Relaxed structures: P63mc CdBr2(0001) [4H polytype] on P-31m CdAs2O6(10-10)

5 cells of CdBr2(0001) on 3 of CdAs2O6(10-10), with [1-100] along [1-21-3]; the film is strained by +3.4% and −0.6% in the plane and −1.0% along its normal. The learned potential PET-MAD placed the film on the substrate, for up to three pairs of terminations. DFT then relaxed up to 6 Å on each side of the interface, with the rest of the substrate held and the rest of the film rigid, and the same atoms of each slab alone.

The interface (30 As, 40 Br, 35 Cd and 90 O atoms), relaxed in r2SCAN+rVV10:
195
Lattice="4.8442 4.8772 0 -9.6884 4.8772 0 0 0 60.48" pbc="T T F"
O -1.245 1.444 7.647
O -3.585 3.412 7.629
O 1.259 3.412 7.629
O -6.089 6.321 7.647
O -1.245 6.322 7.647
O -3.585 8.289 7.629
As -2.419 2.431 8.249
As -7.263 7.308 8.249
As -2.419 7.308 8.249
Cd -4.846 4.877 9.251
Cd -0.002 4.877 9.251
Cd 4.842 4.877 9.251
O -6.566 3.436 9.574
O -1.722 3.436 9.574
O 3.122 3.436 9.574
O -7.968 6.314 9.576
O -3.124 6.314 9.576
O 1.72 6.314 9.576
As -2.422 2.437 10.983
As 2.422 2.437 10.983
As -2.422 7.314 10.983
O -0.917 1.403 11.095
O -3.928 3.471 11.094
O 0.917 3.471 11.094
O -5.762 6.28 11.095
O -0.917 6.28 11.095
O -3.928 8.349 11.094
O -6.357 3.456 12.18
O -1.513 3.456 12.18
O 3.331 3.456 12.18
O -8.175 6.298 12.182
O -3.33 6.298 12.182
O 1.514 6.298 12.182
As 0 2.437 12.319
As -4.844 7.315 12.319
As 0 7.315 12.319
O -0.602 1.415 13.722
O -4.242 3.462 13.722
O 0.602 3.462 13.722
Cd -7.266 4.877 13.722
Cd -2.422 4.877 13.722
Cd 2.422 4.877 13.722
O -5.447 6.293 13.722
O -0.602 6.293 13.722
O -4.242 8.339 13.722
As -4.844 2.439 15.12
As 0 2.439 15.12
As -4.844 7.316 15.12
O -6.356 3.462 15.298
O -1.512 3.462 15.298
O 3.332 3.462 15.298
O -8.176 6.293 15.298
O -3.332 6.293 15.298
O 1.512 6.293 15.298
O -0.91 1.415 16.341
O -3.934 3.462 16.341
O 0.91 3.462 16.341
O -5.754 6.293 16.341
O -0.91 6.293 16.341
O -3.934 8.339 16.341
As -2.422 2.439 16.518
As 2.422 2.439 16.518
As -2.422 7.316 16.518
Cd 0 0 17.917
O -6.664 3.462 17.917
O -1.82 3.462 17.917
O 3.025 3.462 17.917
Cd -4.844 4.877 17.917
Cd 0 4.877 17.917
O -7.869 6.293 17.917
O -3.025 6.293 17.917
O 1.82 6.293 17.917
As -2.422 2.439 19.315
As 2.422 2.439 19.315
As -2.422 7.316 19.315
O -0.91 1.415 19.493
O -3.934 3.462 19.493
O 0.91 3.462 19.493
O -5.754 6.293 19.493
O -0.91 6.293 19.493
O -3.934 8.339 19.493
O -6.356 3.462 20.536
O -1.512 3.462 20.536
O 3.332 3.462 20.536
O -8.176 6.293 20.536
O -3.332 6.293 20.536
O 1.512 6.293 20.536
As -4.844 2.439 20.714
As 0 2.439 20.714
As -4.844 7.316 20.714
O -0.602 1.415 22.112
O -4.242 3.462 22.112
O 0.602 3.462 22.112
Cd -7.266 4.877 22.112
Cd -2.422 4.877 22.112
Cd 2.422 4.877 22.112
O -5.447 6.293 22.112
O -0.602 6.293 22.112
O -4.242 8.339 22.112
As -4.832 2.445 23.522
As -0.017 2.453 23.512
As -4.834 7.31 23.501
O 3.337 3.463 23.634
O -6.357 3.447 23.651
O -1.513 3.468 23.662
O -8.188 6.31 23.669
O -3.332 6.29 23.682
O 1.525 6.303 23.71
O -3.937 3.504 24.717
O 0.923 3.511 24.705
O -5.775 6.309 24.737
O -3.917 8.367 24.676
O -0.918 1.459 24.795
As 2.418 2.476 24.837
O -0.909 6.301 24.771
As -2.436 2.497 24.906
As -2.411 7.325 24.873
O -6.625 3.528 26.237
O 3.102 3.504 26.231
O -1.773 3.575 26.267
O -7.976 6.397 26.255
O -3.138 6.406 26.291
Cd -4.739 9.699 26.34
O 1.726 6.434 26.357
Cd 0.113 4.835 26.49
Cd -4.96 5.046 26.571
As 2.4 2.532 27.579
As -2.541 7.503 27.608
As -2.631 2.765 27.654
O -3.91 3.742 28.015
O -3.783 8.516 28.034
O 1.222 3.535 28.148
O -6.138 6.422 28.209
O -1.453 6.619 28.428
O -1.564 2.037 28.618
Br -6.541 4.032 31.027
Br -2.676 4.962 31.028
Br 1.192 5.93 31.02
Br 0.311 2.028 31.087
Br -5.563 7.942 31.084
Cd -2.013 2.691 32.534
Cd -1.042 6.607 32.528
Cd 1.865 3.681 32.632
Cd -8.779 4.667 32.634
Cd -4.917 5.627 32.588
Br -4.272 3.339 34.094
Br -0.42 4.332 34.103
Br 3.464 5.333 34.136
Br -3.282 7.254 34.107
Br -7.141 6.279 34.16
Br 0.293 2.101 37.246
Br -6.489 4.052 37.246
Br -2.613 5.027 37.246
Br 1.262 6.003 37.246
Br -5.52 7.954 37.246
Cd -4.23 3.402 38.788
Cd -0.355 4.377 38.788
Cd 3.521 5.353 38.788
Cd -7.136 6.328 38.788
Cd -3.261 7.303 38.788
Br -1.967 2.754 40.334
Br 1.908 3.729 40.334
Br -8.749 4.705 40.334
Br -4.874 5.68 40.334
Br -0.998 6.656 40.334
Br 0.287 2.094 43.486
Br -6.495 4.045 43.486
Br -2.619 5.021 43.486
Br 1.256 5.996 43.486
Br -5.526 7.947 43.486
Cd -1.972 2.744 45.033
Cd 1.903 3.719 45.033
Cd -8.754 4.695 45.033
Cd -4.879 5.67 45.033
Cd -1.003 6.646 45.033
Br -4.236 3.393 46.58
Br -0.361 4.368 46.58
Br 3.515 5.344 46.58
Br -7.143 6.319 46.58
Br -3.267 7.295 46.58
Br 0.316 2.133 49.701
Br -6.466 4.084 49.701
Br -2.591 5.059 49.701
Br 1.284 6.035 49.701
Br -5.498 7.986 49.701
Cd -4.208 3.432 51.235
Cd -0.333 4.408 51.235
Cd 3.543 5.383 51.235
Cd -7.115 6.359 51.235
Cd -3.239 7.334 51.235
Br -1.948 2.781 52.769
Br 1.927 3.757 52.769
Br -8.73 4.732 52.769
Br -4.855 5.708 52.769
Br -0.98 6.683 52.769

The strained slab of P63mc CdBr2(0001) [4H polytype] alone (40 Br and 20 Cd atoms), relaxed in r2SCAN+rVV10:
60
Lattice="4.8442 4.8772 0 -9.6884 4.8772 0 0 0 35.84" pbc="T T F"
Br 0.243 2.035 7.054
Br -6.538 3.986 7.054
Br -2.663 4.96 7.055
Br 1.213 5.937 7.055
Br -5.57 7.887 7.056
Cd -2.016 2.685 8.594
Cd 1.858 3.662 8.593
Cd -8.797 4.638 8.593
Cd -4.922 5.611 8.593
Cd -1.047 6.588 8.592
Br -4.274 3.334 10.126
Br -0.402 4.311 10.127
Br 3.476 5.285 10.127
Br -7.181 6.261 10.128
Br -3.307 7.237 10.127
Br 0.28 2.087 13.263
Br -6.502 4.038 13.263
Br -2.626 5.013 13.263
Br 1.249 5.989 13.263
Br -5.533 7.939 13.263
Cd -4.243 3.388 14.806
Cd -0.368 4.363 14.806
Cd 3.508 5.338 14.806
Cd -7.15 6.314 14.806
Cd -3.274 7.289 14.806
Br -1.98 2.74 16.351
Br 1.895 3.715 16.351
Br -8.762 4.691 16.351
Br -4.887 5.666 16.351
Br -1.011 6.641 16.351
Br 0.274 2.08 19.503
Br -6.508 4.031 19.503
Br -2.633 5.006 19.503
Br 1.243 5.982 19.503
Br -5.539 7.933 19.503
Cd -1.985 2.73 21.05
Cd 1.89 3.705 21.05
Cd -8.767 4.681 21.05
Cd -4.892 5.656 21.05
Cd -1.016 6.631 21.05
Br -4.249 3.379 22.598
Br -0.374 4.354 22.598
Br 3.501 5.33 22.598
Br -7.156 6.305 22.598
Br -3.28 7.281 22.598
Br 0.302 2.119 25.718
Br -6.479 4.069 25.718
Br -2.604 5.045 25.718
Br 1.271 6.02 25.718
Br -5.511 7.971 25.718
Cd -4.221 3.418 27.252
Cd -0.346 4.394 27.252
Cd 3.53 5.369 27.252
Cd -7.128 6.344 27.252
Cd -3.252 7.32 27.252
Br -1.961 2.767 28.786
Br 1.914 3.743 28.786
Br -8.743 4.718 28.786
Br -4.868 5.694 28.786
Br -0.993 6.669 28.786
